Relaxed structures from a DFT study of a proton bound to O at the 180° domain wall on (100) in polar orthorhombic (Pca21) HfO2

They can include metastable forms and reference structures, such as a clean host or a free molecule. Learned potentials proposed many of the starting structures, and made any amorphous part.

The defect with the wall at one place (HHf64O128, charge +1), relaxed in r2SCAN+rVV10:
193
Lattice="5.0433 5.0175 0 -5.0433 5.0175 0 -0.0796 -0.0986 41.7542" pbc="T T T"
Hf 0.084 4.926 0.185
Hf 0.084 9.944 0.185
O -2.817 5.772 0.614
O 2.226 5.772 0.614
O -1.255 3.403 1.258
O -1.255 8.421 1.259
O 1.263 3.588 1.367
O 1.263 8.606 1.367
O -0.495 0.785 1.948
O -0.495 5.802 1.948
Hf -2.423 4.88 2.448
Hf 2.621 4.88 2.448
Hf 0.052 2.558 2.788
Hf 0.052 7.576 2.788
O -3.101 6.617 3.245
O 1.942 6.617 3.245
O -1.187 3.933 3.856
O 3.857 3.933 3.856
O -3.714 3.917 3.982
O 1.33 3.917 3.982
O -0.609 1.575 4.533
O -0.609 6.593 4.533
Hf -2.455 2.55 5.046
Hf -2.455 7.567 5.046
Hf 0.07 4.878 5.393
Hf 0.07 9.895 5.393
O -3.13 5.852 5.887
O 1.914 5.852 5.887
O -1.194 3.502 6.449
O -1.194 8.52 6.449
O 1.327 3.505 6.596
O 1.327 8.523 6.596
O -0.61 0.833 7.153
O -0.61 5.85 7.153
Hf -2.454 4.875 7.655
Hf 2.589 4.875 7.655
Hf 0.068 2.546 8
Hf 0.068 7.564 8
O -3.129 6.59 8.504
O 1.915 6.59 8.504
O -1.196 3.913 9.06
O 3.847 3.913 9.06
O -3.718 3.92 9.2
O 1.325 3.919 9.2
O -0.597 1.577 9.785
O -0.597 6.594 9.785
Hf -2.456 2.543 10.263
Hf -2.456 7.561 10.263
Hf 0.072 4.868 10.606
Hf 0.072 9.885 10.606
O -3.102 5.819 11.097
O 1.941 5.819 11.097
O -1.205 3.519 11.677
O -1.205 8.537 11.677
O 1.314 3.473 11.784
O 1.314 8.491 11.784
O -0.51 0.779 12.453
O -0.51 5.797 12.453
Hf -2.465 4.879 12.863
Hf 2.579 4.879 12.863
Hf 0.09 2.558 13.194
Hf 0.09 7.575 13.194
O -2.834 6.721 13.597
O 2.209 6.721 13.597
O -1.304 3.782 14.343
O 3.739 3.782 14.343
O -3.824 4.118 14.341
O 1.219 4.118 14.341
O 0.225 1.704 15.088
O 0.225 6.722 15.088
Hf 2.341 2.556 15.462
Hf 2.341 7.573 15.462
Hf -0.142 4.877 15.792
Hf 4.902 4.877 15.792
O -2.099 5.797 16.236
O 2.945 5.797 16.236
O 1.123 3.47 16.897
O 1.123 8.488 16.896
O -1.4 3.514 17.01
O -1.4 8.531 17.01
O 0.495 0.793 17.591
O 0.495 5.81 17.591
Hf -2.679 4.863 18.049
Hf 2.365 4.863 18.049
Hf -0.148 2.537 18.392
Hf -0.148 7.555 18.392
O -2.004 6.58 18.906
O 3.04 6.581 18.905
O -3.927 3.904 19.48
O 1.117 3.903 19.483
O -1.408 3.903 19.628
O 3.636 3.905 19.627
O 0.527 1.561 20.185
O 0.527 6.576 20.184
Hf 2.374 2.527 20.657
Hf 2.373 7.545 20.656
Hf -0.142 4.852 21
Hf -0.142 9.876 21.001
O -1.984 5.839 21.542
O 3.055 5.839 21.539
O 1.119 3.486 22.093
O 1.119 8.509 22.081
O -1.4 3.483 22.247
O -1.405 8.503 22.235
O 0.533 0.815 22.808
O 0.539 5.825 22.795
Hf -2.662 4.862 23.27
Hf 2.377 4.863 23.262
Hf -0.143 2.53 23.625
Hf -0.143 7.536 23.597
O -1.985 6.565 24.164
O 3.07 6.561 24.164
O -3.928 3.886 24.679
O 1.123 3.895 24.717
O 3.637 3.895 24.832
O -1.405 3.905 24.863
O 0.53 6.584 25.411
O 0.542 1.55 25.462
Hf 2.389 2.526 25.9
Hf 2.378 7.546 25.895
Hf -0.122 4.857 26.223
Hf -0.161 9.835 26.161
O -1.992 5.844 26.785
O 3.053 5.836 26.758
O 1.143 8.566 27.309
O 1.138 3.47 27.356
O -1.369 3.495 27.465
O -1.377 8.532 27.46
O 0.53 5.831 28.016
O 0.465 0.804 28.092
Hf -2.553 4.847 28.528
Hf 2.396 4.899 28.522
H 0.147 0.25 28.828
Hf -0.123 2.685 28.936
Hf -0.129 7.548 28.867
O -1.977 6.602 29.374
O 3.086 6.617 29.376
O -3.91 3.971 29.893
O 1.148 3.98 29.971
O 3.674 3.946 30.064
O -1.372 3.95 30.081
O 0.549 1.59 30.605
O 0.552 6.626 30.63
Hf -2.652 2.553 31.166
Hf 2.408 2.572 31.163
Hf -0.113 4.92 31.545
Hf 4.917 4.9 31.534
O -1.962 5.878 31.997
O 3.073 5.873 31.998
O 1.137 8.542 32.539
O 1.14 3.518 32.554
O -1.383 3.53 32.691
O -1.382 8.548 32.696
O 0.557 0.861 33.241
O 0.565 5.881 33.25
Hf -2.646 4.892 33.786
Hf 2.4 4.887 33.796
Hf -0.132 2.565 34.131
Hf -0.132 7.583 34.137
O -1.97 6.608 34.609
O 3.073 6.607 34.609
O -3.914 3.938 35.158
O 1.129 3.938 35.164
O -1.391 3.936 35.309
O 3.653 3.934 35.312
O 0.547 1.584 35.864
O 0.546 6.603 35.866
Hf -2.655 2.566 36.397
Hf 2.387 2.563 36.399
Hf -0.134 4.894 36.746
Hf 4.91 4.896 36.747
O -1.982 5.862 37.225
O 3.062 5.863 37.224
O 1.124 3.521 37.778
O 1.124 8.54 37.776
O -1.402 3.51 37.905
O -1.402 8.528 37.906
O 0.51 0.828 38.511
O 0.51 5.845 38.51
Hf -2.641 4.88 39.005
Hf 2.402 4.88 39.005
Hf -0.172 2.56 39.344
Hf -0.172 7.577 39.344
O -2.104 6.662 39.809
O 2.939 6.662 39.809
O -3.851 3.847 40.395
O 1.192 3.847 40.395
O -1.331 4.042 40.5
O 3.712 4.042 40.5
O 0.213 1.662 41.147
O 0.212 6.68 41.147
Hf -2.674 2.509 41.608
Hf 2.37 2.509 41.608

The defect with the wall at one place (HHf64O128, charge +1), relaxed in r2SCAN+rVV10:
193
Lattice="5.0433 5.0175 0 -5.0433 5.0175 0 -0.0796 -0.0986 41.7542" pbc="T T T"
Hf -4.952 4.931 0.152
Hf 0.091 4.931 0.152
O -2.793 5.781 0.606
O 2.25 5.782 0.606
O -1.248 3.406 1.254
O -1.248 8.424 1.255
O 1.272 3.598 1.359
O 1.272 8.616 1.36
O -0.476 0.787 1.945
O -0.476 5.805 1.945
Hf -2.409 4.891 2.416
Hf 2.634 4.891 2.416
Hf 0.062 2.569 2.755
Hf 0.062 7.586 2.755
O -3.088 6.625 3.244
O 1.955 6.626 3.244
O -1.175 3.944 3.848
O 3.868 3.944 3.848
O -3.703 3.931 3.977
O 1.341 3.931 3.977
O -0.598 1.591 4.53
O -0.598 6.609 4.529
Hf -2.443 2.564 5.014
Hf -2.443 7.582 5.013
Hf 0.079 4.891 5.361
Hf 0.079 9.908 5.361
O -3.125 5.876 5.888
O 1.919 5.875 5.888
O -1.185 3.525 6.442
O -1.186 8.542 6.443
O 1.338 3.525 6.594
O 1.338 8.543 6.596
O -0.604 0.854 7.144
O -0.605 5.872 7.145
Hf -2.445 4.903 7.625
Hf 2.599 4.901 7.625
Hf 0.073 2.568 7.968
Hf 0.072 7.587 7.97
O -3.133 6.605 8.513
O 1.912 6.606 8.511
O -1.189 3.937 9.053
O 3.855 3.939 9.056
O -3.709 3.944 9.211
O 1.335 3.944 9.206
O -0.613 1.594 9.76
O -0.613 6.611 9.76
Hf -2.449 2.571 10.233
Hf -2.449 7.588 10.239
Hf 0.066 4.893 10.573
Hf 0.068 9.916 10.583
O -3.137 5.885 11.131
O 1.898 5.887 11.122
O -1.195 3.537 11.672
O -1.193 8.555 11.677
O 1.327 3.523 11.816
O 1.329 8.548 11.83
O -0.616 0.867 12.372
O -0.608 5.879 12.371
Hf -2.45 4.905 12.836
Hf 2.58 4.925 12.825
Hf 0.06 2.577 13.206
Hf 0.076 7.575 13.203
O 1.916 6.631 13.74
O -3.124 6.613 13.765
O -1.204 3.951 14.305
O 3.841 3.954 14.288
O 1.322 3.986 14.399
O -3.707 3.977 14.476
O -0.598 1.589 14.996
O -0.617 6.621 14.995
Hf 2.592 2.69 15.434
Hf -2.445 2.535 15.503
H -2.72 5.273 15.542
Hf 0.074 4.904 15.848
Hf -0.021 9.869 15.841
O -3.038 5.827 16.278
O 1.94 5.835 16.354
O -1.197 3.519 16.909
O -1.205 8.517 16.905
O 1.331 3.474 17.014
O 1.326 8.57 17.06
O -0.58 0.831 17.586
O -0.582 5.84 17.614
Hf 2.592 4.861 18.147
Hf -2.411 4.822 18.208
Hf 0.082 2.531 18.47
Hf 0.092 7.551 18.475
O -3.113 6.573 18.906
O 1.943 6.59 18.957
O -1.166 3.898 19.538
O 3.875 3.908 19.507
O 1.347 3.9 19.65
O -3.689 3.892 19.688
O -0.582 1.553 20.211
O -0.594 6.567 20.211
Hf -2.431 7.551 20.744
Hf -2.431 2.522 20.771
Hf -4.952 4.864 21.1
Hf 0.096 4.865 21.108
O -3.098 5.83 21.557
O 1.94 5.822 21.569
O -1.169 3.489 22.134
O -1.174 8.503 22.122
O 1.35 3.485 22.266
O 1.349 8.507 22.279
O -0.574 0.813 22.846
O -0.57 5.831 22.848
Hf -2.43 4.858 23.367
Hf 2.614 4.851 23.368
Hf 0.1 2.531 23.709
Hf 0.101 7.549 23.711
O -3.071 6.604 24.16
O 1.972 6.601 24.161
O -1.177 3.886 24.745
O 3.867 3.884 24.744
O -3.701 3.925 24.859
O 1.342 3.925 24.857
O -0.48 1.601 25.516
O -0.481 6.619 25.518
Hf -2.437 2.525 25.967
Hf -2.437 7.542 25.968
Hf -4.917 4.845 26.298
Hf 0.125 4.845 26.298
O -2.808 5.698 26.666
O 2.236 5.698 26.666
O 1.246 3.287 27.415
O -1.275 3.623 27.41
O 1.246 8.305 27.415
O -1.275 8.64 27.409
O 0.251 0.687 28.157
O 0.251 5.704 28.156
Hf -2.667 4.852 28.567
Hf 2.376 4.852 28.566
Hf -0.115 2.529 28.897
Hf -0.115 7.547 28.897
O -2.071 6.632 29.301
O 2.973 6.633 29.301
O -3.894 3.941 29.971
O 1.149 3.941 29.971
O -1.374 3.893 30.077
O 3.67 3.892 30.077
O 0.523 1.595 30.657
O 0.523 6.613 30.657
Hf -2.653 2.55 31.155
Hf 2.39 2.55 31.154
Hf -0.125 4.873 31.497
Hf -0.125 9.89 31.497
O -1.983 5.84 31.968
O 3.06 5.84 31.968
O 1.137 3.499 32.555
O 1.137 8.517 32.555
O -1.386 3.507 32.695
O -1.386 8.524 32.695
O 0.546 0.831 33.249
O 0.546 5.849 33.249
Hf -2.65 4.877 33.76
Hf 2.394 4.877 33.76
Hf -0.128 2.547 34.105
Hf -0.128 7.565 34.105
O -1.974 6.592 34.601
O 3.069 6.592 34.601
O -3.91 3.922 35.159
O 1.134 3.922 35.159
O -1.388 3.923 35.306
O 3.655 3.923 35.306
O 0.548 1.575 35.867
O 0.548 6.593 35.867
Hf -2.653 2.553 36.367
Hf 2.39 2.553 36.367
Hf -0.129 4.88 36.715
Hf 4.915 4.88 36.715
O -1.974 5.856 37.22
O 3.069 5.856 37.22
O 1.131 3.515 37.773
O 1.131 8.533 37.773
O -1.397 3.5 37.9
O -1.397 8.518 37.9
O 0.517 0.818 38.509
O 0.517 5.835 38.509
Hf -2.635 4.878 38.972
Hf 2.408 4.878 38.972
Hf -0.16 2.555 39.313
Hf -0.16 7.573 39.312
O -2.091 6.655 39.805
O 2.952 6.655 39.805
O -3.846 3.851 40.388
O 1.197 3.851 40.388
O -1.327 4.036 40.495
O 3.716 4.036 40.495
O 0.231 1.668 41.142
O 0.231 6.686 41.142
Hf -2.663 2.517 41.575
Hf 2.38 2.517 41.575

The defect with the wall at one place (HHf64O128, charge +1), relaxed in r2SCAN+rVV10:
193
Lattice="5.0433 5.0175 0 -5.0433 5.0175 0 -0.0796 -0.0986 41.7542" pbc="T T T"
Hf 0.087 4.914 0.166
Hf 0.087 9.931 0.166
O -2.803 5.761 0.618
O 2.241 5.761 0.617
O -1.253 3.384 1.264
O -1.253 8.401 1.264
O 1.266 3.576 1.37
O 1.266 8.594 1.369
O -0.484 0.765 1.955
O -0.483 5.782 1.955
Hf -2.414 4.864 2.429
Hf 2.629 4.865 2.429
Hf 0.058 2.543 2.769
Hf 0.058 7.561 2.769
O -3.093 6.599 3.252
O 1.95 6.599 3.252
O -1.18 3.915 3.859
O 3.863 3.914 3.858
O -3.707 3.902 3.985
O 1.337 3.902 3.986
O -0.599 1.56 4.54
O -0.599 6.578 4.54
Hf -2.447 2.531 5.027
Hf -2.447 7.549 5.027
Hf 0.077 4.859 5.375
Hf 0.076 9.876 5.374
O -3.123 5.838 5.895
O 1.921 5.837 5.895
O -1.187 3.488 6.452
O -1.187 8.505 6.452
O 1.334 3.486 6.599
O 1.334 8.503 6.598
O -0.6 0.814 7.162
O -0.601 5.831 7.162
Hf -2.446 4.86 7.636
Hf 2.598 4.86 7.637
Hf 0.076 2.53 7.982
Hf 0.075 7.548 7.982
O -3.121 6.571 8.513
O 1.921 6.572 8.512
O -1.189 3.893 9.064
O 3.855 3.893 9.063
O -3.711 3.908 9.2
O 1.334 3.904 9.204
O -0.588 1.561 9.796
O -0.59 6.577 9.797
Hf -2.447 2.527 10.245
Hf -2.447 7.543 10.247
Hf 0.077 4.843 10.588
Hf 0.079 9.866 10.589
O -3.098 5.807 11.109
O 1.945 5.805 11.101
O -1.195 3.498 11.686
O -1.198 8.526 11.679
O 1.321 3.455 11.793
O 1.324 8.473 11.776
O -0.509 0.765 12.476
O -0.501 5.769 12.462
Hf -2.453 4.863 12.844
Hf 2.577 4.874 12.843
Hf 0.106 2.538 13.196
Hf 0.097 7.551 13.165
O -2.823 6.704 13.612
O 2.192 6.706 13.607
O 3.742 3.772 14.33
O -3.819 4.1 14.319
O -1.294 3.758 14.355
O 1.229 4.103 14.357
O 0.259 1.679 15.136
O 0.205 6.732 15.097
Hf 2.355 2.549 15.469
Hf 2.339 7.573 15.462
Hf -0.154 9.844 15.715
Hf -0.122 4.873 15.776
O 2.93 5.794 16.218
O -2.117 5.795 16.257
O 1.145 3.448 16.936
O 1.142 8.538 16.897
O -1.368 3.519 17.002
O -1.377 8.559 17.007
O 0.48 5.801 17.588
O 0.415 0.783 17.653
Hf -2.57 4.848 18.072
Hf 2.379 4.898 18.064
H 0.122 0.231 18.401
Hf -0.139 7.551 18.412
Hf -0.134 2.687 18.477
O -2.004 6.614 18.891
O 3.055 6.629 18.892
O -3.917 3.981 19.451
O 1.141 3.985 19.522
O 3.666 3.947 19.607
O -1.381 3.951 19.624
O 0.53 1.597 20.15
O 0.537 6.633 20.177
Hf 2.397 2.575 20.704
Hf 2.382 7.574 20.707
Hf -0.119 4.92 21.087
Hf 4.911 4.9 21.08
O -1.971 5.88 21.531
O 3.065 5.875 21.534
O 1.136 3.516 22.098
O 1.134 8.54 22.087
O -1.388 3.534 22.235
O -1.387 8.551 22.24
O 0.555 0.862 22.782
O 0.561 5.881 22.79
Hf -2.649 4.894 23.329
Hf 2.396 4.889 23.339
Hf -0.132 2.567 23.673
Hf -0.132 7.584 23.679
O -1.966 6.606 24.151
O 3.076 6.606 24.151
O -3.914 3.94 24.701
O 1.129 3.941 24.706
O -1.392 3.932 24.858
O 3.652 3.93 24.861
O 0.556 1.583 25.396
O 0.555 6.601 25.398
Hf -2.652 2.564 25.943
Hf 2.39 2.562 25.945
Hf -0.133 4.897 26.286
Hf 4.911 4.899 26.286
O -1.97 5.869 26.769
O 3.074 5.87 26.769
O 1.126 3.519 27.318
O 1.127 8.537 27.316
O -1.393 3.525 27.477
O -1.394 8.542 27.477
O 0.556 0.856 28.013
O 0.555 5.873 28.013
Hf -2.655 4.888 28.555
Hf 2.389 4.888 28.555
Hf -0.135 2.557 28.896
Hf -0.135 7.574 28.895
O -1.97 6.597 29.386
O 3.074 6.597 29.386
O -3.918 3.928 29.932
O 1.125 3.928 29.932
O -1.396 3.925 30.093
O 3.647 3.925 30.093
O 0.552 1.574 30.63
O 0.552 6.592 30.63
Hf -2.656 2.555 31.165
Hf 2.387 2.555 31.165
Hf -0.136 4.888 31.506
Hf 4.907 4.888 31.506
O -1.972 5.862 32.003
O 3.071 5.862 32.003
O 1.124 3.513 32.547
O 1.124 8.531 32.547
O -1.397 3.514 32.707
O -1.397 8.532 32.707
O 0.55 0.846 33.249
O 0.55 5.864 33.249
Hf -2.657 4.881 33.774
Hf 2.386 4.881 33.774
Hf -0.139 2.55 34.116
Hf -0.139 7.567 34.116
O -1.975 6.591 34.617
O 3.068 6.591 34.617
O -3.92 3.918 35.163
O 1.123 3.918 35.163
O -1.398 3.922 35.318
O 3.645 3.922 35.318
O 0.542 1.57 35.873
O 0.543 6.588 35.873
Hf -2.66 2.548 36.381
Hf 2.383 2.548 36.381
Hf -0.136 4.877 36.727
Hf 4.907 4.877 36.727
O -1.981 5.851 37.232
O 3.062 5.851 37.232
O 1.122 3.509 37.781
O 1.122 8.527 37.781
O -1.404 3.493 37.91
O -1.404 8.511 37.91
O 0.512 0.81 38.517
O 0.512 5.828 38.517
Hf -2.642 4.867 38.986
Hf 2.402 4.867 38.986
Hf -0.168 2.545 39.326
Hf -0.168 7.562 39.326
O -2.096 6.642 39.816
O 2.947 6.642 39.816
O -3.851 3.835 40.397
O 1.192 3.835 40.397
O -1.332 4.023 40.506
O 3.711 4.023 40.506
O 0.226 1.651 41.151
O 0.226 6.668 41.151
Hf -2.67 2.497 41.589
Hf 2.373 2.497 41.589

The defect with the wall at one place (HHf64O128, charge +1), relaxed in r2SCAN+rVV10:
193
Lattice="5.0433 5.0175 0 -5.0433 5.0175 0 -0.0796 -0.0986 41.7542" pbc="T T T"
Hf 0.092 4.914 0.159
Hf 0.092 9.932 0.159
O -2.803 5.758 0.608
O 2.241 5.758 0.608
O -1.249 3.381 1.253
O -1.249 8.398 1.253
O 1.269 3.574 1.36
O 1.269 8.591 1.36
O -0.483 0.761 1.943
O -0.484 5.779 1.943
Hf -2.411 4.859 2.422
Hf 2.632 4.859 2.422
Hf 0.06 2.539 2.76
Hf 0.06 7.556 2.761
O -3.094 6.592 3.24
O 1.95 6.592 3.24
O -1.178 3.908 3.846
O 3.865 3.908 3.846
O -3.704 3.894 3.976
O 1.339 3.894 3.975
O -0.6 1.552 4.525
O -0.6 6.569 4.525
Hf -2.446 2.521 5.018
Hf -2.446 7.539 5.018
Hf 0.077 4.851 5.365
Hf 0.077 9.869 5.365
O -3.125 5.829 5.883
O 1.917 5.83 5.884
O -1.186 3.476 6.437
O -1.186 8.494 6.437
O 1.335 3.477 6.59
O 1.336 8.496 6.592
O -0.609 0.805 7.139
O -0.609 5.822 7.139
Hf -2.445 4.847 7.628
Hf 2.598 4.846 7.628
Hf 0.071 2.517 7.97
Hf 0.072 7.534 7.97
O -3.137 6.548 8.505
O 1.909 6.549 8.504
O -1.191 3.878 9.046
O 3.854 3.878 9.046
O -3.709 3.881 9.207
O 1.333 3.885 9.203
O -0.613 1.531 9.754
O -0.612 6.549 9.753
Hf -2.451 2.503 10.238
Hf -2.452 7.52 10.237
Hf 0.067 4.837 10.578
Hf 0.071 9.852 10.579
O -3.134 5.813 11.122
O 1.901 5.82 11.122
O -1.193 3.469 11.656
O -1.19 8.483 11.657
O 1.328 3.456 11.808
O 1.329 8.479 11.83
O -0.617 0.791 12.368
O -0.617 5.808 12.379
Hf 2.594 4.831 12.836
Hf -2.452 4.833 12.852
Hf 0.06 2.5 13.178
Hf 0.067 7.517 13.201
O -3.153 6.534 13.733
O 1.904 6.527 13.745
O -1.193 3.854 14.267
O 3.851 3.862 14.269
O 1.339 3.883 14.392
O -3.708 3.861 14.452
O -0.611 1.532 15.007
O -0.59 6.558 15.026
Hf -2.476 7.535 15.444
Hf -2.475 2.484 15.47
Hf 0.092 4.793 15.768
Hf 0.089 9.856 15.806
O -3.041 5.762 16.291
O 1.967 5.783 16.369
O -1.26 3.505 16.863
O -1.268 8.565 16.867
O 1.263 3.368 17.001
O 1.255 8.411 17.155
O -0.317 0.713 17.642
O -0.411 5.677 17.609
Hf -2.402 4.891 17.994
Hf 2.642 4.891 18.086
Hf -0.064 2.553 18.428
Hf -0.181 7.48 18.359
O 2.837 6.733 18.91
O -2.27 6.762 18.852
O 1.303 4.135 19.532
O -1.233 3.898 19.598
O 3.871 3.892 19.611
O -3.579 4.435 19.76
O 0.503 6.759 20.152
O 0.433 1.748 20.254
H -2.948 5.013 20.314
Hf -2.603 2.576 20.725
Hf 2.405 2.667 20.702
Hf -0.056 4.94 21.027
Hf 4.899 4.979 21.134
O -2.035 5.856 21.416
O 3.039 5.876 21.541
O 1.151 3.562 22.121
O 1.14 8.558 22.122
O -1.357 3.586 22.226
O -1.384 8.589 22.253
O 0.563 0.892 22.824
O 0.54 5.912 22.77
Hf -2.634 4.911 23.333
Hf 2.387 4.919 23.364
Hf -0.121 2.612 23.681
Hf -0.112 7.619 23.675
O -1.968 6.64 24.121
O 3.076 6.65 24.138
O -3.896 3.978 24.716
O 1.135 3.975 24.722
O -1.38 3.964 24.859
O 3.66 3.958 24.863
O 0.556 1.622 25.408
O 0.566 6.627 25.393
Hf -2.64 2.593 25.948
Hf 2.401 2.584 25.945
Hf -0.12 4.926 26.295
Hf 4.924 4.926 26.289
O -1.962 5.893 26.763
O 3.081 5.893 26.764
O 1.141 3.541 27.321
O 1.138 8.558 27.32
O -1.381 3.55 27.476
O -1.381 8.566 27.475
O 0.566 0.876 28.015
O 0.566 5.896 28.013
Hf -2.644 4.908 28.559
Hf 2.401 4.907 28.556
Hf -0.123 2.578 28.898
Hf -0.124 7.598 28.898
O -1.96 6.619 29.381
O 3.084 6.619 29.382
O -3.907 3.95 29.933
O 1.137 3.95 29.932
O -1.386 3.944 30.09
O 3.658 3.944 30.09
O 0.562 1.593 30.628
O 0.561 6.611 30.628
Hf -2.645 2.571 31.166
Hf 2.398 2.572 31.166
Hf -0.125 4.906 31.506
Hf 4.918 4.906 31.507
O -1.964 5.878 31.998
O 3.08 5.877 31.998
O 1.133 3.527 32.544
O 1.133 8.545 32.544
O -1.386 3.529 32.702
O -1.386 8.547 32.702
O 0.56 0.86 33.245
O 0.559 5.878 33.245
Hf -2.648 4.893 33.773
Hf 2.395 4.893 33.774
Hf -0.13 2.563 34.115
Hf -0.13 7.58 34.115
O -1.967 6.603 34.611
O 3.076 6.603 34.611
O -3.911 3.93 35.158
O 1.132 3.93 35.158
O -1.39 3.933 35.312
O 3.653 3.933 35.312
O 0.55 1.58 35.867
O 0.55 6.597 35.867
Hf -2.652 2.557 36.378
Hf 2.391 2.557 36.378
Hf -0.129 4.887 36.725
Hf 4.914 4.887 36.725
O -1.975 5.857 37.225
O 3.069 5.857 37.225
O 1.129 3.515 37.774
O 1.129 8.532 37.774
O -1.397 3.5 37.902
O -1.397 8.518 37.902
O 0.519 0.816 38.51
O 0.519 5.833 38.51
Hf -2.635 4.87 38.982
Hf 2.408 4.87 38.982
Hf -0.163 2.549 39.321
Hf -0.163 7.567 39.321
O -2.09 6.646 39.807
O 2.953 6.646 39.807
O -3.845 3.836 40.389
O 1.199 3.836 40.389
O -1.326 4.027 40.496
O 3.717 4.027 40.496
O 0.229 1.652 41.142
O 0.23 6.669 41.142
Hf -2.667 2.495 41.584
Hf 2.376 2.495 41.584

The defect with the wall at one place (HHf64O128, charge +1), relaxed in r2SCAN+rVV10:
193
Lattice="5.0433 5.0175 0 -5.0433 5.0175 0 -0.0796 -0.0986 41.7542" pbc="T T T"
Hf -4.95 4.926 0.162
Hf 0.093 4.926 0.162
O -2.793 5.777 0.607
O 2.251 5.777 0.607
O -1.244 3.407 1.256
O -1.244 8.425 1.256
O 1.277 3.596 1.361
O 1.277 8.613 1.361
O -0.473 0.789 1.946
O -0.473 5.807 1.946
Hf -2.407 4.893 2.425
Hf 2.636 4.893 2.424
Hf 0.066 2.569 2.763
Hf 0.066 7.587 2.763
O -3.084 6.629 3.242
O 1.959 6.63 3.242
O -1.171 3.949 3.848
O 3.873 3.949 3.848
O -3.699 3.935 3.976
O 1.344 3.935 3.976
O -0.595 1.596 4.528
O -0.595 6.614 4.528
Hf -2.439 2.572 5.021
Hf -2.438 7.589 5.021
Hf 0.084 4.898 5.367
Hf 0.084 9.916 5.367
O -3.12 5.883 5.885
O 1.923 5.882 5.885
O -1.18 3.533 6.44
O -1.18 8.551 6.44
O 1.344 3.535 6.593
O 1.344 8.552 6.593
O -0.599 0.865 7.141
O -0.599 5.882 7.141
Hf -2.44 4.913 7.63
Hf 2.604 4.913 7.631
Hf 0.078 2.58 7.973
Hf 0.078 7.597 7.973
O -3.126 6.619 8.507
O 1.918 6.619 8.507
O -1.182 3.953 9.049
O 3.862 3.953 9.049
O -3.703 3.957 9.204
O 1.34 3.957 9.205
O -0.606 1.609 9.757
O -0.606 6.627 9.756
Hf -2.443 2.587 10.239
Hf 2.6 2.585 10.239
Hf -4.966 4.915 10.579
Hf 0.075 4.915 10.581
O -3.132 5.901 11.121
O 1.911 5.903 11.123
O -1.186 3.555 11.663
O -1.186 8.575 11.662
O 1.335 3.548 11.816
O 1.338 8.566 11.817
O -0.605 0.882 12.374
O -0.604 5.9 12.373
Hf -2.447 4.933 12.848
Hf 2.596 4.933 12.843
Hf 0.075 2.591 13.192
Hf 0.073 7.617 13.189
O -3.122 6.647 13.729
O 1.911 6.634 13.744
O -1.185 3.965 14.274
O 3.856 3.971 14.278
O -3.714 3.985 14.421
O 1.341 3.982 14.415
O -0.599 1.629 15.016
O -0.6 6.657 14.999
Hf -2.456 2.608 15.463
Hf 2.597 2.619 15.456
Hf -4.977 4.918 15.804
Hf 0.089 4.925 15.773
O -3.13 5.916 16.313
O 1.936 5.918 16.367
O -1.183 3.578 16.884
O -1.211 8.61 16.911
O 1.325 3.569 17.016
O 1.335 8.566 17.015
O -0.564 5.883 17.596
O -0.531 0.844 17.721
Hf -2.424 4.986 18.004
Hf 2.531 4.946 18.11
Hf 0.071 2.673 18.435
Hf 0.035 7.6 18.412
H -4.661 5.019 18.826
O -3.001 6.771 18.884
O 1.973 6.765 18.984
O -4.031 4.44 19.379
O -1.395 3.899 19.526
O 3.709 3.905 19.539
O 1.173 4.141 19.605
O -0.36 6.739 20.227
O -0.299 1.751 20.285
Hf 2.54 2.56 20.71
Hf -2.387 2.469 20.778
Hf -0.166 4.897 21.051
Hf 4.877 4.898 21.144
O -2.249 5.737 21.495
O 2.886 5.684 21.529
O 1.22 8.417 21.983
O 1.212 3.374 22.136
O -1.3 3.554 22.27
O -1.307 8.529 22.274
O 0.473 0.751 22.846
O 0.508 5.79 22.768
Hf -2.657 4.844 23.331
Hf 2.383 4.799 23.37
Hf -0.092 2.523 23.694
Hf -0.094 7.508 23.667
O -1.957 6.556 24.13
O 3.065 6.564 24.112
O -3.904 3.867 24.685
O 1.136 3.89 24.745
O -1.377 3.868 24.868
O 3.667 3.86 24.871
O 0.584 1.522 25.404
O 0.571 6.533 25.392
Hf 2.407 7.523 25.937
Hf 2.414 2.506 25.959
Hf -0.12 4.837 26.301
Hf -0.117 9.858 26.285
O -1.951 5.815 26.77
O 3.092 5.815 26.758
O 1.146 3.462 27.329
O 1.144 8.486 27.306
O -1.38 3.472 27.481
O -1.377 8.493 27.482
O 0.565 0.803 28.015
O 0.573 5.826 28.014
Hf -2.641 4.841 28.559
Hf 2.407 4.843 28.56
Hf -0.118 2.509 28.9
Hf -0.118 7.527 28.899
O -1.955 6.554 29.384
O 3.087 6.555 29.385
O -3.904 3.887 29.929
O 1.14 3.891 29.934
O -1.381 3.884 30.093
O 3.663 3.884 30.093
O 0.57 1.536 30.63
O 0.568 6.554 30.63
Hf -2.642 2.522 31.168
Hf 2.402 2.522 31.168
Hf -0.122 4.853 31.509
Hf -0.123 9.871 31.509
O -1.958 5.831 32
O 3.086 5.831 32
O 1.138 3.483 32.547
O 1.138 8.502 32.546
O -1.385 3.486 32.705
O -1.384 8.504 32.705
O 0.56 0.82 33.247
O 0.561 5.838 33.246
Hf -2.644 4.86 33.776
Hf 2.4 4.859 33.776
Hf -0.126 2.526 34.118
Hf -0.126 7.544 34.117
O -1.965 6.573 34.614
O 3.078 6.573 34.614
O -3.91 3.903 35.159
O 1.134 3.903 35.16
O -1.386 3.906 35.313
O 3.658 3.906 35.313
O 0.555 1.556 35.869
O 0.555 6.574 35.869
Hf -2.65 2.54 36.381
Hf 2.393 2.54 36.381
Hf -0.127 4.867 36.727
Hf -0.127 9.884 36.727
O -1.97 5.843 37.226
O 3.073 5.843 37.226
O 1.133 3.505 37.777
O 1.133 8.522 37.776
O -1.395 3.489 37.905
O -1.395 8.507 37.905
O 0.519 0.809 38.511
O 0.519 5.826 38.511
Hf -2.632 4.87 38.985
Hf 2.411 4.87 38.985
Hf -0.158 2.546 39.324
Hf -0.159 7.563 39.324
O -2.091 6.649 39.808
O 2.952 6.649 39.808
O -3.844 3.844 40.392
O 1.2 3.844 40.392
O -1.323 4.031 40.497
O 3.72 4.031 40.497
O 0.23 1.662 41.146
O 0.23 6.68 41.146
Hf -2.659 2.513 41.586
Hf 2.384 2.513 41.586
